Relaxed structures: F-43m GaSb(110) on P-4m2 InGaSb2(112) [zincblende (110)]

2 cells of GaSb(110) on 1 of InGaSb2(112), with [001] along [1-10]; the film is strained by +3.7% and +2.9% in the plane and −1.5% along its normal. The learned potential PET-MAD placed the film on the substrate, for up to three pairs of terminations. DFT then relaxed up to 6 Å on each side of the interface, with the rest of the substrate held and the rest of the film rigid, and the same atoms of each slab alone.

The interface (32 Ga, 10 In and 42 Sb atoms), relaxed in r2SCAN+rVV10:
84
Lattice="6.2857 0 0 0 8.9621 0 0 0 57.6" pbc="T T F"
Sb 1.496 8.559 6.742
Sb 1.278 4.318 6.893
In 2.678 1.993 7.585
Ga 2.702 6.405 7.649
In 0.081 8.692 9.218
Ga 0.04 4.2 9.266
Sb 4.767 6.367 9.272
Sb 4.758 2.045 9.428
Sb 1.571 4.149 11.48
Ga 3.143 1.987 11.557
In 3.143 6.468 11.557
Sb 1.571 8.787 11.635
Sb 4.714 1.944 13.72
In 0 4.263 13.798
Ga 0 8.745 13.798
Sb 4.714 6.583 13.875
In 3.143 2.059 16.038
Ga 3.143 6.54 16.038
Sb 1.571 8.702 15.96
Sb 1.571 4.378 16.115
Sb 4.714 6.498 18.201
Ga 0 4.336 18.278
In 0 8.817 18.278
Sb 4.714 2.174 18.355
Sb 1.571 4.294 20.441
Ga 3.143 2.132 20.518
In 3.143 6.613 20.518
Sb 1.571 8.932 20.596
Sb 4.71 2.068 22.674
Ga 6.276 8.869 22.743
In 6.283 4.384 22.753
Sb 4.716 6.705 22.837
Sb 1.562 8.808 24.895
In 3.144 2.164 24.996
Ga 3.133 6.653 24.988
Sb 1.571 4.493 25.066
Ga 0.008 4.466 27.228
Sb 4.648 6.585 27.196
In 0.009 8.868 27.222
Sb 4.775 2.27 27.276
Ga 3.178 2.225 29.396
Sb 1.606 4.436 29.38
Ga 3.166 6.634 29.399
Sb 1.728 8.908 29.441
Sb 4.796 2.192 31.515
Ga 0.033 4.424 31.523
Sb 4.807 6.665 31.501
Ga 0.048 8.912 31.509
Ga 3.182 2.184 33.636
Sb 1.659 4.429 33.633
Ga 3.189 6.669 33.627
Sb 1.653 8.907 33.639
Sb 4.796 2.185 35.758
Ga 0.041 4.426 35.758
Sb 4.796 6.666 35.758
Ga 0.041 8.907 35.758
Ga 3.184 2.186 37.885
Sb 1.653 4.426 37.886
Ga 3.184 6.667 37.885
Sb 1.653 8.907 37.886
Sb 4.796 2.185 40.013
Ga 0.041 4.426 40.013
Sb 4.796 6.666 40.013
Ga 0.041 8.907 40.013
Ga 3.184 2.186 42.14
Sb 1.653 4.426 42.14
Ga 3.184 6.667 42.14
Sb 1.653 8.907 42.14
Sb 4.796 2.185 44.267
Ga 0.041 4.426 44.267
Sb 4.796 6.666 44.267
Ga 0.041 8.907 44.267
Ga 3.176 2.193 46.394
Sb 1.636 4.433 46.404
Ga 3.176 6.674 46.394
Sb 1.636 8.914 46.404
Sb 4.829 2.198 48.508
Sb 4.829 6.679 48.508
Ga 0.066 4.439 48.593
Ga 0.066 8.92 48.593
Ga 2.741 2.195 50.114
Ga 2.741 6.676 50.114
Sb 1.481 4.436 50.858
Sb 1.481 8.917 50.858

The strained slab of F-43m GaSb(110) alone (22 Ga and 22 Sb atoms), relaxed in r2SCAN+rVV10:
44
Lattice="6.2857 0 0 0 8.9621 0 0 0 35.84" pbc="T T F"
Sb 1.482 4.422 7.074
Sb 1.482 8.904 7.074
Ga 2.741 2.183 7.815
Ga 2.741 6.664 7.816
Ga 0.068 4.429 9.342
Ga 0.068 8.91 9.342
Sb 4.828 2.189 9.424
Sb 4.828 6.67 9.425
Ga 3.178 2.187 11.542
Sb 1.638 4.429 11.53
Ga 3.178 6.668 11.542
Sb 1.638 8.91 11.53
Sb 4.796 2.185 13.666
Ga 0.041 4.426 13.666
Sb 4.796 6.666 13.666
Ga 0.041 8.907 13.666
Ga 3.184 2.186 15.794
Sb 1.653 4.426 15.794
Ga 3.184 6.667 15.794
Sb 1.653 8.907 15.794
Sb 4.796 2.185 17.921
Ga 0.041 4.426 17.921
Sb 4.796 6.666 17.921
Ga 0.041 8.907 17.921
Ga 3.184 2.186 20.048
Sb 1.653 4.426 20.048
Ga 3.184 6.667 20.048
Sb 1.653 8.907 20.048
Sb 4.796 2.185 22.176
Ga 0.041 4.426 22.175
Sb 4.796 6.666 22.176
Ga 0.041 8.907 22.175
Ga 3.176 2.193 24.302
Sb 1.636 4.433 24.312
Ga 3.176 6.674 24.302
Sb 1.636 8.914 24.312
Sb 4.829 2.198 26.416
Sb 4.829 6.679 26.416
Ga 0.066 4.439 26.501
Ga 0.066 8.92 26.501
Ga 2.741 2.195 28.023
Ga 2.741 6.676 28.023
Sb 1.481 4.436 28.766
Sb 1.481 8.917 28.766
